Relaxed structures from a DFT study of interstitial H in InGaZnO4 (P2/m)

They can include metastable forms and reference structures, such as a clean host or a free molecule. Learned potentials proposed many of the starting structures, and made any amorphous part.

A periodic cell (Ga24HIn24O96Zn24, charge +1), relaxed in HSE06:
169
Lattice="-9.4983 3.2922 -8.6329 -2.0037 -9.8765 8.6329 -7.7547 6.5843 8.6329" pbc="T T T"
O -11.45 4.927 -5.443
O -8.598 3.292 -5.314
In -10.493 -0.002 -4.298
In -7.623 1.649 -4.303
In -10.495 3.293 -4.306
O -6.62 -0.005 -3.315
O -12.387 3.319 -3.273
O -9.543 -1.652 -3.186
O -9.548 1.647 -3.181
Zn -12.434 -0.02 -1.271
Zn -6.694 -0.003 -1.335
Ga -3.796 1.64 -1.251
Zn -12.437 3.306 -1.279
Zn -6.691 3.295 -1.32
Zn -12.443 6.59 -1.339
Ga -9.551 -1.65 -1.24
Ga -9.547 1.643 -1.238
Ga -9.55 4.944 -1.249
Ga -15.308 8.23 -1.248
O -10.463 -3.293 -1.04
O -4.686 -0.051 -0.969
O -10.452 -0.004 -1.039
O -13.467 1.645 -0.964
O -10.453 3.295 -1.031
O -7.705 -1.645 -0.92
O -7.701 1.642 -0.932
O -13.471 4.953 -0.92
O -9.549 -4.941 0.925
O -9.548 -1.647 0.934
O -9.547 1.642 0.924
O -3.787 1.673 0.927
O -15.305 4.937 0.922
O -9.538 4.942 0.936
O -15.299 8.228 0.923
O -12.541 -3.296 1.047
O -6.813 -3.3 1.046
O -12.542 -0.001 1.025
O -1.021 0.003 1.041
O -12.55 3.287 1.031
O -6.79 3.295 1.034
O -6.815 0.012 1.052
O -12.545 6.589 1.054
Ga -7.716 -4.951 1.246
Ga -13.455 -1.651 1.245
Ga -7.712 -1.644 1.248
Ga -13.454 1.639 1.242
Ga -13.461 4.943 1.216
Zn -10.543 -6.584 1.336
Zn -4.886 -3.42 1.31
Zn -10.564 -3.293 1.326
O -3.793 -1.644 1.27
Ga -1.855 -1.649 1.27
Zn -10.562 -0.001 1.334
Zn -4.889 0.135 1.302
Ga -7.716 1.665 1.25
Zn -10.56 3.293 1.294
Zn -16.291 6.579 1.341
H -3.924 -1.629 2.225
O -7.697 -4.938 3.189
O -13.45 -1.644 3.188
O -7.698 -1.643 3.189
O -1.944 -1.648 3.221
O -13.461 1.631 3.179
O -7.7 1.657 3.196
O -13.465 4.934 3.164
O -7.685 4.937 3.181
O -13.462 8.25 3.178
O -10.604 -3.29 3.314
O -4.827 -3.247 3.322
O -10.612 0.008 3.321
O -4.826 -0.049 3.316
O -16.351 3.289 3.319
O -10.6 3.281 3.283
O -4.858 3.282 3.313
O -16.348 6.586 3.325
O -10.595 6.6 3.284
In -12.514 3.278 4.242
In -9.61 4.939 4.235
In -12.514 6.6 4.23
In -6.753 -6.582 4.328
In -9.627 -4.935 4.32
In -3.875 -4.937 4.317
In -12.504 -3.291 4.312
In -6.753 -3.29 4.31
In -15.38 -1.647 4.308
In -9.631 -1.643 4.321
In -12.506 -0.003 4.331
In -6.754 0.001 4.308
In -15.385 1.643 4.328
In -3.876 1.641 4.31
In -9.631 1.653 4.323
In -6.753 3.293 4.333
In -15.376 4.936 4.323
In -3.886 -1.649 4.537
O -8.65 -6.581 5.324
O -2.904 -6.589 5.323
O -14.404 -3.294 5.312
O -8.65 -3.289 5.316
O -14.405 -0.001 5.321
O -8.654 0.009 5.317
O -14.379 3.292 5.321
O -8.674 3.317 5.327
O -11.559 4.94 5.345
O -5.816 -8.261 5.445
O -11.556 -4.935 5.442
O -5.8 -4.93 5.438
O -2.888 -3.321 5.363
O -11.558 -1.645 5.444
O -17.311 1.644 5.445
O -5.802 1.636 5.438
O -11.568 1.679 5.447
O -5.835 -1.644 5.47
Ga -11.574 4.939 7.189
Zn -2.943 -6.592 7.311
Zn -8.696 -3.286 7.305
Zn -14.448 0.002 7.309
Zn -8.699 0.005 7.306
Zn -14.451 3.294 7.302
Zn -8.712 3.305 7.314
Zn -8.709 6.567 7.314
Ga -5.807 -4.94 7.388
Ga -11.553 -1.638 7.389
Ga -5.824 -1.647 7.426
Ga -17.314 1.643 7.389
Ga -5.818 1.648 7.388
Ga -11.553 1.655 7.384
O -6.711 -6.593 7.579
O -12.468 -3.288 7.594
O -6.721 -3.301 7.597
O -18.23 -0.006 7.583
O -12.465 0.014 7.58
O -6.726 0.006 7.597
O -6.731 3.297 7.573
O -3.963 -8.244 7.708
O -3.97 -4.956 7.714
O -9.713 -4.933 7.703
O -15.468 -1.645 7.705
O -9.712 -1.639 7.698
O -15.468 1.65 7.699
O -9.717 1.656 7.711
O -12.441 3.345 7.664
O -9.82 4.936 7.801
O -5.798 -4.932 9.567
O -11.542 -1.64 9.55
O -5.795 -1.645 9.55
O -11.542 1.622 9.567
O -8.794 -3.285 9.675
O -14.544 0.002 9.667
O -8.795 -0.001 9.687
O -8.773 3.284 9.677
Ga -3.947 -8.227 9.882
Ga -9.699 -4.931 9.862
Zn -12.565 -3.287 9.924
Ga -15.458 -1.643 9.859
Ga -9.704 -1.646 9.882
Ga -9.698 1.639 9.886
Zn -6.821 -6.558 9.962
Zn -6.82 -3.291 9.962
Zn -12.572 -0.024 9.966
Zn -6.818 0.002 9.963
O -9.71 -1.651 11.832
O -9.705 1.654 11.829
O -6.859 -3.29 11.948
O -12.613 0 11.953
In -8.758 -3.293 12.958
In -11.632 -1.65 12.96
In -8.757 -0.002 12.952
O -10.675 -3.32 13.961
O -7.806 -4.939 14.073

A periodic cell (Ga24HIn24O96Zn24, charge +1), relaxed in DD-r2SCAN (24.7% exact exchange):
169
Lattice="-9.4467 3.2725 -8.5453 -1.9887 -9.8174 8.5453 -7.7065 6.545 8.5453" pbc="T T T"
O -11.384 4.898 -5.386
O -8.549 3.272 -5.259
In -7.579 1.638 -4.254
In -10.434 3.274 -4.257
In -10.433 -0.004 -4.249
O -6.581 -0.005 -3.273
O -12.314 3.301 -3.231
O -9.488 -1.643 -3.146
O -9.494 1.637 -3.141
Zn -6.653 -0.003 -1.308
Zn -12.363 3.286 -1.254
Zn -6.65 3.275 -1.294
Zn -12.369 6.55 -1.312
Ga -9.497 -1.641 -1.216
Zn -12.359 -0.021 -1.246
Ga -9.493 1.633 -1.215
Ga -3.775 1.63 -1.227
Ga -9.495 4.914 -1.226
Ga -15.22 8.179 -1.224
O -10.402 -3.274 -1.021
O -4.658 -0.05 -0.95
O -10.391 -0.004 -1.021
O -13.39 1.634 -0.955
O -10.392 3.275 -1.013
O -7.661 -1.636 -0.907
O -7.658 1.632 -0.919
O -13.394 4.923 -0.907
O -9.492 -4.913 0.921
O -9.49 -1.638 0.929
O -9.489 1.631 0.92
O -3.761 1.663 0.923
O -15.214 4.907 0.918
O -9.479 4.912 0.933
O -15.208 8.178 0.919
O -12.467 -3.277 1.037
O -6.773 -3.281 1.036
O -12.469 -0.002 1.016
O -6.774 0.011 1.042
O -1.016 0.001 1.034
O -12.477 3.266 1.022
O -6.749 3.274 1.024
O -12.472 6.549 1.046
Ga -7.669 -4.922 1.232
Ga -13.374 -1.642 1.232
Ga -7.665 -1.635 1.233
O -3.772 -1.635 1.25
Ga -13.374 1.628 1.229
Ga -7.668 1.654 1.236
Ga -13.381 4.913 1.204
Zn -10.485 -6.546 1.318
Zn -4.856 -3.4 1.293
Zn -10.503 -3.273 1.309
Ga -1.848 -1.64 1.26
Zn -10.501 -0.002 1.318
Zn -4.858 0.133 1.286
Zn -10.499 3.273 1.277
Zn -16.199 6.539 1.324
H -3.921 -1.622 2.197
O -13.385 4.904 3.134
O -13.382 8.201 3.147
O -7.649 -4.909 3.159
O -13.369 -1.634 3.158
O -7.651 -1.633 3.158
O -1.935 -1.639 3.193
O -13.381 1.619 3.15
O -7.653 1.646 3.165
O -7.636 4.906 3.151
O -10.54 -3.271 3.281
O -4.794 -3.225 3.288
O -4.794 -0.053 3.284
O -10.548 0.008 3.289
O -16.253 3.268 3.287
O -10.536 3.259 3.251
O -4.828 3.261 3.28
O -16.251 6.546 3.293
O -10.532 6.561 3.251
In -12.439 3.258 4.203
In -9.553 4.909 4.194
In -12.438 6.559 4.191
In -6.712 -6.543 4.29
In -9.568 -4.905 4.28
In -3.85 -4.909 4.277
In -12.428 -3.272 4.273
In -6.711 -3.271 4.27
In -15.288 -1.638 4.269
In -9.572 -1.634 4.282
In -12.431 -0.003 4.292
In -6.712 0 4.269
In -15.293 1.632 4.29
In -9.572 1.642 4.285
In -3.85 1.631 4.27
In -6.712 3.273 4.295
In -15.284 4.905 4.285
In -3.858 -1.639 4.499
O -2.884 -6.55 5.277
O -8.597 -6.542 5.279
O -14.317 -3.274 5.266
O -8.596 -3.27 5.27
O -2.867 -3.305 5.317
O -14.319 -0.003 5.276
O -8.6 0.008 5.272
O -14.292 3.272 5.276
O -8.621 3.298 5.281
O -11.489 4.91 5.298
O -5.781 -8.213 5.398
O -11.486 -4.905 5.395
O -5.763 -4.9 5.389
O -11.488 -1.636 5.397
O -5.801 -1.635 5.421
O -17.209 1.633 5.398
O -5.765 1.624 5.39
O -11.499 1.669 5.4
Ga -11.507 4.909 7.13
Zn -2.921 -6.553 7.25
Zn -8.64 -3.267 7.243
Zn -14.359 0.001 7.248
Zn -8.643 0.004 7.245
Zn -14.362 3.273 7.242
Ga -5.771 -4.911 7.323
Ga -11.484 -1.629 7.325
Ga -17.213 1.632 7.326
Ga -11.484 1.644 7.321
Ga -5.782 1.638 7.323
Zn -8.657 3.287 7.253
Zn -8.654 6.524 7.253
Ga -5.789 -1.637 7.359
O -6.667 -6.554 7.509
O -12.392 -3.269 7.526
O -6.678 -3.282 7.528
O -18.122 -0.007 7.515
O -12.389 0.013 7.511
O -6.683 0.005 7.528
O -6.689 3.276 7.505
O -3.937 -8.197 7.633
O -9.654 -4.904 7.629
O -3.944 -4.927 7.639
O -15.376 -1.637 7.631
O -9.653 -1.63 7.624
O -15.376 1.639 7.625
O -9.657 1.646 7.637
O -12.365 3.323 7.595
O -9.762 4.905 7.728
O -5.758 -4.903 9.476
O -11.469 -1.632 9.459
O -5.754 -1.636 9.459
O -11.468 1.611 9.476
O -8.738 -3.266 9.578
O -14.456 0.002 9.57
O -8.739 -0.002 9.59
O -8.72 3.265 9.583
Ga -3.916 -8.178 9.78
Ga -9.635 -4.902 9.762
Zn -12.489 -3.268 9.819
Ga -15.363 -1.633 9.758
Ga -9.641 -1.637 9.781
Ga -9.634 1.628 9.784
Zn -6.778 -6.519 9.857
Zn -6.777 -3.271 9.857
Zn -12.496 -0.025 9.861
Zn -6.774 0 9.859
O -9.648 -1.642 11.714
O -9.641 1.642 11.711
O -6.814 -3.271 11.828
O -12.534 -0.001 11.833
In -8.702 -3.275 12.832
In -11.559 -1.641 12.833
In -8.7 -0.003 12.825
O -10.607 -3.302 13.828
O -7.755 -4.911 13.938

A periodic cell (Ga24HIn24O96Zn24, charge +1), relaxed in r2SCAN:
169
Lattice="-9.5138 3.2959 -8.5977 -2.0024 -9.8877 8.5977 -7.7605 6.5918 8.5977" pbc="T T T"
O -11.465 4.932 -5.423
O -8.609 3.295 -5.298
In -10.506 -0.004 -4.275
In -7.633 1.65 -4.28
In -10.508 3.297 -4.282
O -6.627 -0.005 -3.286
O -9.555 -1.655 -3.162
O -9.56 1.648 -3.156
O -12.401 3.326 -3.243
Zn -12.447 -0.021 -1.25
Zn -6.699 -0.003 -1.313
Zn -12.451 3.31 -1.258
Zn -6.697 3.299 -1.299
Zn -12.457 6.597 -1.318
Ga -9.565 -1.653 -1.22
Ga -9.56 1.644 -1.218
Ga -3.802 1.641 -1.231
Ga -9.564 4.949 -1.229
Ga -15.329 8.238 -1.228
O -10.481 -3.298 -1.022
O -10.469 -0.004 -1.022
O -13.482 1.646 -0.955
O -10.47 3.298 -1.013
O -7.712 -1.648 -0.91
O -4.695 -0.053 -0.95
O -7.708 1.644 -0.921
O -13.486 4.959 -0.911
O -9.562 -4.949 0.924
O -9.559 -1.65 0.933
O -9.558 1.642 0.924
O -3.79 1.675 0.925
O -15.325 4.943 0.921
O -9.549 4.947 0.935
O -15.318 8.236 0.921
O -12.549 -3.301 1.038
O -6.816 -3.305 1.037
O -12.551 -0.003 1.016
O -6.817 0.011 1.044
O -1.017 0 1.033
O -12.559 3.29 1.024
O -6.791 3.298 1.024
O -12.554 6.596 1.048
Ga -7.722 -4.958 1.236
Ga -13.467 -1.655 1.235
Ga -7.717 -1.647 1.237
Ga -13.467 1.64 1.231
Ga -7.721 1.666 1.239
Ga -13.475 4.948 1.207
Zn -10.558 -6.594 1.324
Zn -4.891 -3.427 1.297
Zn -10.576 -3.297 1.314
Ga -1.861 -1.652 1.265
O -3.801 -1.648 1.26
Zn -10.574 -0.002 1.323
Zn -4.892 0.135 1.292
Zn -10.572 3.296 1.282
Zn -16.313 6.587 1.329
H -3.945 -1.638 2.217
O -13.481 4.939 3.15
O -7.704 -4.945 3.175
O -1.947 -1.651 3.212
O -13.464 -1.646 3.174
O -7.705 -1.645 3.175
O -13.476 1.63 3.165
O -7.708 1.659 3.182
O -7.69 4.941 3.166
O -13.477 8.261 3.164
O -10.613 -3.295 3.294
O -4.829 -3.25 3.303
O -4.829 -0.051 3.299
O -10.622 0.008 3.302
O -16.367 3.293 3.3
O -10.61 3.283 3.263
O -4.862 3.285 3.294
O -16.365 6.593 3.307
O -10.605 6.609 3.264
In -12.527 3.281 4.227
In -9.62 4.944 4.22
In -12.526 6.607 4.216
In -6.759 -6.59 4.317
In -9.636 -4.941 4.307
In -3.877 -4.944 4.303
In -12.516 -3.296 4.298
In -6.758 -3.295 4.295
In -15.396 -1.65 4.295
In -9.639 -1.645 4.308
In -12.518 -0.003 4.319
In -6.759 0 4.295
In -15.4 1.644 4.315
In -3.878 1.643 4.297
In -9.64 1.654 4.311
In -6.759 3.296 4.322
In -15.392 4.94 4.312
In -3.885 -1.651 4.527
O -8.658 -6.589 5.318
O -2.904 -6.596 5.316
O -14.418 -3.298 5.305
O -8.656 -3.293 5.31
O -14.421 -0.003 5.315
O -8.661 0.008 5.311
O -14.392 3.295 5.315
O -8.683 3.322 5.32
O -11.57 4.945 5.329
O -5.821 -8.272 5.434
O -11.567 -4.94 5.431
O -5.803 -4.936 5.426
O -2.887 -3.33 5.357
O -11.568 -1.648 5.433
O -17.329 1.645 5.434
O -5.806 1.637 5.427
O -11.579 1.681 5.436
O -5.842 -1.647 5.458
Ga -11.59 4.944 7.173
Zn -2.941 -6.6 7.297
Zn -8.701 -3.29 7.291
Zn -14.46 0.001 7.295
Zn -8.704 0.004 7.292
Zn -14.463 3.296 7.288
Zn -8.719 3.312 7.3
Zn -8.716 6.569 7.3
Ga -5.813 -4.946 7.372
Ga -11.566 -1.64 7.373
Ga -5.831 -1.649 7.407
Ga -17.335 1.643 7.374
Ga -5.825 1.65 7.372
Ga -11.565 1.656 7.369
O -6.719 -6.601 7.56
O -12.485 -3.292 7.577
O -6.73 -3.305 7.58
O -18.255 -0.007 7.566
O -12.482 0.014 7.561
O -6.736 0.005 7.58
O -12.457 3.349 7.648
O -6.741 3.3 7.556
O -3.961 -8.255 7.682
O -3.968 -4.962 7.689
O -9.719 -4.939 7.678
O -15.482 -1.648 7.679
O -9.718 -1.641 7.674
O -15.482 1.651 7.675
O -9.721 1.658 7.687
O -9.831 4.94 7.776
O -5.802 -4.939 9.531
O -11.553 -1.642 9.514
O -5.799 -1.648 9.516
O -11.551 1.622 9.53
O -8.795 -3.289 9.631
O -14.552 0.001 9.622
O -8.795 -0.001 9.644
O -8.775 3.289 9.634
Ga -3.942 -8.238 9.835
Ga -9.702 -4.937 9.818
Ga -15.47 -1.645 9.814
Ga -9.708 -1.648 9.836
Ga -9.701 1.641 9.84
Zn -6.825 -6.567 9.914
Zn -12.576 -3.29 9.876
Zn -6.824 -3.295 9.915
Zn -12.584 -0.025 9.919
Zn -6.821 0.001 9.917
O -9.716 -1.654 11.782
O -9.71 1.655 11.779
O -6.862 -3.294 11.893
O -12.622 -0.001 11.899
In -8.763 -3.298 12.91
In -11.64 -1.653 12.913
In -8.761 -0.003 12.903
O -10.682 -3.326 13.919
O -7.808 -4.945 14.026
